Relaxed crystal structures

Na2ZnSnO4 (P2/m), relaxed in r2SCAN:
{"group": "P2/m", "cell": {"a": 5.414, "b": 3.136, "c": 5.678, "beta": 108.75}, "sites": [["Na", "1a", 0, 0, 0], ["Na", "1e", 0.5, 0.5, 0], ["Zn", "1f", 0, 0.5, 0.5], ["Sn", "1g", 0.5, 0, 0.5], ["O", "2m", 0.2464, 0, 0.7015], ["O", "2n", 0.2733, 0.5, 0.2859]]}

Na2ZnTiO4 (P2/c), relaxed in r2SCAN:
{"group": "P2/c", "cell": {"a": 5.626, "b": 6.106, "c": 5.208, "beta": 108.02}, "sites": [["Ti", "2f", 0.5, 0.1378, 0.25], ["Zn", "2f", 0.5, 0.6251, 0.25], ["Na", "2e", 0, 0.3809, 0.25], ["Na", "2e", 0, 0.8738, 0.25], ["O", "4g", 0.6997, 0.1104, 0.997], ["O", "4g", 0.7079, 0.6416, 0.9733]]}
